Relaxed structures: Al0.5Ga0.5Sb/In0.6875Al0.3125As0.8125Sb0.1875 on In0.9375Al0.0625As(110)

Each layer is strained to the substrate's lattice, and an alloy is one quasirandom cell.

Bulk Al0.5Ga0.5Sb, strained in its (110) plane (8 Al, 8 Ga and 16 Sb atoms), relaxed in r2SCAN+rVV10:
32
Lattice="8.5701 0 0 0 12.12 0 0 0 8.75" pbc="T T T"
Ga 4.29 0 1.088
Al 8.567 0.006 1.089
Sb 2.142 4.535 1.095
Sb 6.428 4.521 1.081
Al 4.291 6.073 1.09
Al 8.565 6.077 1.089
Sb 2.153 10.595 1.081
Sb 6.418 10.586 1.093
Sb 0.001 1.493 3.295
Sb 4.285 1.482 3.281
Al 2.148 3.033 3.287
Al 6.423 3.03 3.286
Sb 4.294 7.563 3.294
Sb 8.558 7.577 3.281
Al 2.147 9.107 3.285
Ga 6.419 9.107 3.286
Ga 4.29 0.003 5.474
Ga 8.566 0.002 5.476
Sb 2.152 4.548 5.468
Sb 6.42 4.534 5.48
Ga 4.292 6.074 5.475
Al 8.565 6.081 5.474
Sb 2.143 10.606 5.48
Sb 6.427 10.597 5.469
Sb 8.561 1.506 7.644
Ga 6.421 3.029 7.65
Sb 4.286 7.576 7.645
Sb 4.292 1.494 7.656
Al 2.146 3.039 7.651
Sb 0 7.59 7.657
Ga 2.15 9.109 7.651
Ga 6.421 9.108 7.652

Bulk In0.6875Al0.3125As0.8125Sb0.1875, strained in its (110) plane (5 Al, 13 As, 11 In and 3 Sb atoms), relaxed in r2SCAN+rVV10:
32
Lattice="8.5701 0 0 0 12.12 0 0 0 8.5217" pbc="T T T"
As 2.075 4.685 1.112
As 6.501 4.66 1.12
In 4.287 6.126 1.106
As 6.284 10.528 1.106
Al 4.281 12.069 1.104
Al 0.005 6.043 1.185
As 2.266 10.598 1.187
In 8.551 11.951 1.155
As 4.281 1.451 3.069
As 0.017 7.67 3.067
Al 6.407 8.994 3.067
Al 2.168 9.075 3.148
As 0.006 1.514 3.162
In 2.165 3.025 3.151
In 6.407 3 3.163
As 4.269 7.731 3.174
In 8.558 6.065 5.215
As 2.185 10.488 5.186
In 0.08 12.029 5.208
In 4.23 0.035 5.304
As 6.387 4.547 5.288
As 2.188 4.577 5.295
In 4.305 6.154 5.281
Sb 6.407 10.417 5.307
Sb 0.017 1.486 7.463
In 2.23 3.134 7.511
In 6.34 3.101 7.5
As 4.359 7.629 7.473
In 2.221 9.159 7.478
As 4.266 1.434 7.593
Sb 8.492 7.579 7.567
Al 6.317 9.088 7.602

A superlattice of the two layers (26 Al, 26 As, 16 Ga, 22 In and 38 Sb atoms), relaxed in r2SCAN:
128
Lattice="8.5701 0 0 0 12.12 0 0 0 34.5434" pbc="T T T"
Ga 4.3 0.12 1.048
Al 4.304 6.22 1.097
Sb 6.379 10.612 1.104
Al 8.55 0.005 1.186
Sb 2.192 4.648 1.203
Sb 6.387 4.604 1.185
Al 8.562 6.085 1.187
Sb 2.185 10.69 1.161
Sb 4.292 1.544 3.301
Sb 8.561 1.569 3.336
Al 2.16 3.092 3.345
Sb 4.293 7.648 3.34
Sb 8.554 7.668 3.326
Ga 6.404 9.196 3.344
Al 6.409 3.103 3.366
Al 2.155 9.187 3.352
Ga 4.286 0.072 5.512
Ga 8.565 0.095 5.525
Sb 2.142 4.615 5.523
Sb 6.424 4.615 5.548
Ga 4.286 6.138 5.506
Al 8.567 6.169 5.52
Sb 2.134 10.687 5.545
Sb 6.432 10.681 5.528
Sb 4.286 1.572 7.702
Sb 8.556 1.593 7.692
Al 2.142 3.121 7.716
Ga 6.413 3.112 7.718
Sb 4.281 7.652 7.668
Sb 8.569 7.665 7.712
Ga 2.147 9.186 7.716
Ga 6.418 9.182 7.707
Ga 4.288 0.075 9.893
Al 8.565 0.078 9.867
Sb 2.141 4.621 9.907
Sb 6.423 4.608 9.897
Al 4.288 6.158 9.86
Al 8.563 6.161 9.897
Sb 2.149 10.669 9.903
Sb 6.417 10.659 9.904
Sb 0 1.585 12.046
Sb 4.283 1.563 12.089
Al 2.148 3.117 12.097
Al 6.419 3.113 12.099
Sb 4.288 7.649 12.053
Sb 8.558 7.657 12.093
Al 2.144 9.194 12.122
Ga 6.415 9.189 12.111
Ga 8.566 0.103 14.216
Ga 4.289 6.14 14.206
Ga 4.288 0.115 14.308
Sb 2.152 4.608 14.297
Sb 6.417 4.6 14.306
Al 8.566 6.158 14.283
Sb 2.14 10.702 14.324
Sb 6.429 10.696 14.294
Sb 4.288 7.681 16.327
Sb 8.566 1.594 16.374
Al 2.147 3.134 16.522
Ga 6.426 3.124 16.518
Sb 8.568 7.653 16.477
Ga 2.148 9.194 16.511
Ga 6.423 9.203 16.489
Sb 4.292 1.54 16.55
As 2.035 4.576 18.506
As 6.533 4.571 18.517
In 4.282 5.991 18.546
Al 0.005 6.016 18.588
As 2.24 10.5 18.611
As 6.335 10.496 18.598
Al 4.287 11.943 18.639
In 0.003 11.957 18.557
As 0.019 7.578 20.514
Al 6.418 8.901 20.506
As 0.016 1.44 20.625
As 4.274 1.381 20.554
In 6.419 2.924 20.586
In 2.156 2.961 20.595
As 4.272 7.632 20.6
Al 2.163 8.984 20.582
As 2.195 10.401 22.62
As 2.196 4.511 22.736
As 6.385 4.466 22.718
In 8.557 5.979 22.661
In 4.314 6.09 22.737
Sb 6.4 10.326 22.749
In 0.08 11.93 22.656
In 4.233 12.08 22.775
Sb 0.019 1.393 24.918
In 6.346 3.018 24.931
In 2.227 3.052 24.945
As 4.361 7.548 24.94
In 2.22 9.075 24.915
Sb 8.489 7.498 25.01
Al 6.318 9.01 25.049
As 4.268 1.359 25.051
As 2.073 4.598 27.072
As 6.507 4.575 27.074
Al 0.007 5.962 27.148
In 4.289 6.041 27.098
As 2.269 10.518 27.143
As 6.286 10.453 27.07
Al 4.282 11.989 27.072
In 8.555 11.878 27.157
As 4.282 1.373 29.029
As 0.017 7.592 29.025
Al 6.409 8.913 29.02
In 2.159 2.938 29.111
In 6.413 2.918 29.118
Al 2.168 8.991 29.094
As 0.005 1.417 29.193
As 4.272 7.647 29.175
As 2.183 10.399 31.126
As 2.183 4.513 31.237
As 6.394 4.486 31.227
In 8.561 5.992 31.174
In 4.229 12.054 31.245
In 4.305 6.078 31.302
Sb 6.405 10.326 31.26
In 0.081 11.943 31.268
In 6.337 3.02 33.407
In 2.233 3.075 33.437
In 2.226 9.08 33.408
Sb 0.022 1.423 33.528
As 4.261 1.411 33.467
Sb 8.502 7.508 33.526
Al 6.314 8.972 33.528
As 4.347 7.517 33.55
